Relaxed structures: Fm-3m Ir2P(100) on I4/mmm Sr3Ti2O7(001)

1 cell of Ir2P(100) on 1 of Sr3Ti2O7(001), with [01-1] along [010]; the film is strained by −0.4% and −0.4% in the plane and +0.3% along its normal. The learned potential PET-MAD placed the film on the substrate, for up to three pairs of terminations. DFT then relaxed up to 6 Å on each side of the interface, with the rest of the substrate held and the rest of the film rigid, and the same atoms of each slab alone.

The interface (10 Ir, 14 O, 5 P, 6 Sr and 4 Ti atoms), relaxed in r2SCAN+rVV10:
39
Lattice="3.896 0 0 0 3.896 0 0 0 46.08" pbc="T T F"
O 3.892 3.893 7.113
Sr 1.956 1.951 7.313
Ti 0.005 0.002 9.022
O 3.895 1.946 9.061
O 1.947 3.894 9.061
Sr 1.953 1.949 11.044
O 3.894 3.894 11.029
Ti 0 0 12.998
O 1.948 0 12.969
O 0 1.948 12.969
Sr 1.948 1.948 14.767
O 0 0 14.955
O 1.948 1.948 17.242
Sr 0 0 17.43
O 1.948 0 19.228
O 0 1.948 19.228
Ti 1.948 1.948 19.198
Sr 3.895 0.001 21.176
O 1.949 1.948 21.216
Ti 1.948 1.948 23.079
O 1.949 0 23.197
O 0.001 1.948 23.197
Sr 0.001 0 25.056
O 1.949 1.949 25.188
P 1.949 1.948 26.817
Ir 1.949 0.001 27.96
Ir 0.001 1.949 27.96
P 0.001 0.001 29.475
Ir 1.949 0.001 30.801
Ir 0.001 1.949 30.801
P 1.949 1.949 32.182
Ir 1.949 0.001 33.568
Ir 0.001 1.949 33.568
P 0.001 0.002 34.941
Ir 1.951 0.002 36.311
Ir 0.004 1.95 36.311
P 1.956 1.952 37.738
Ir 1.965 0.001 38.995
Ir 0.012 1.951 38.994

The strained slab of Fm-3m Ir2P(100) alone (10 Ir and 5 P atoms), relaxed in r2SCAN+rVV10:
15
Lattice="3.896 0 0 0 3.896 0 0 0 25.6" pbc="T T F"
P 1.948 1.95 6.715
Ir 1.948 0.002 7.923
Ir 0 1.951 7.923
P 0 0.003 9.357
Ir 1.948 0.004 10.72
Ir 0.001 1.951 10.72
P 1.949 1.952 12.095
Ir 1.949 0.004 13.481
Ir 0.001 1.952 13.481
P 0.001 0.005 14.854
Ir 1.951 0.005 16.224
Ir 0.004 1.952 16.224
P 1.956 1.955 17.651
Ir 1.965 0.004 18.907
Ir 0.012 1.953 18.907

The interface (10 Ir, 14 O, 5 P, 6 Sr and 4 Ti atoms), relaxed in r2SCAN+rVV10:
39
Lattice="3.896 0 0 0 3.896 0 0 0 46.08" pbc="T T F"
O 3.892 3.893 6.736
Sr 1.956 1.951 6.936
Ti 0.005 0.002 8.645
O 3.895 1.946 8.685
O 1.947 3.894 8.685
Sr 1.953 1.949 10.667
O 3.894 3.894 10.653
Ti 0 0 12.622
O 1.948 0 12.592
O 0 1.948 12.592
Sr 1.948 1.948 14.39
O 0 0 14.579
O 1.948 1.948 16.865
Sr 0 0 17.054
Ti 1.948 1.948 18.822
O 1.948 0 18.851
O 0 1.948 18.851
O 1.943 1.948 20.796
Sr 3.889 3.896 20.793
O 3.886 1.948 22.727
O 1.934 3.896 22.727
Ti 1.931 1.948 22.762
Sr 3.862 0 24.48
O 1.944 1.947 24.722
Ir 2.056 1.945 26.856
Ir 0.135 3.893 27.319
P 3.734 1.945 28.5
Ir 1.781 1.944 29.769
Ir 3.736 3.892 29.926
P 1.785 3.892 31.27
Ir 1.776 1.944 32.624
Ir 3.724 3.892 32.624
P 3.724 1.944 34.01
Ir 1.777 1.944 35.38
Ir 3.725 3.891 35.38
P 1.777 3.892 36.768
Ir 1.776 1.942 38.148
Ir 3.724 3.891 38.149
P 3.723 1.942 39.405

The strained slab of Fm-3m Ir2P(100) alone (10 Ir and 5 P atoms), relaxed in r2SCAN+rVV10:
15
Lattice="3.896 0 0 0 3.896 0 0 0 25.6" pbc="T T F"
Ir 1.691 1.946 6.675
Ir 3.651 3.891 6.674
P 3.637 1.942 7.969
Ir 1.688 1.942 9.373
Ir 3.635 3.891 9.373
P 1.686 3.89 10.764
Ir 1.685 1.942 12.123
Ir 3.633 3.89 12.123
P 3.633 1.942 13.509
Ir 1.687 1.942 14.879
Ir 3.635 3.889 14.879
P 1.686 3.891 16.267
Ir 1.686 1.941 17.648
Ir 3.634 3.889 17.648
P 3.632 1.94 18.904
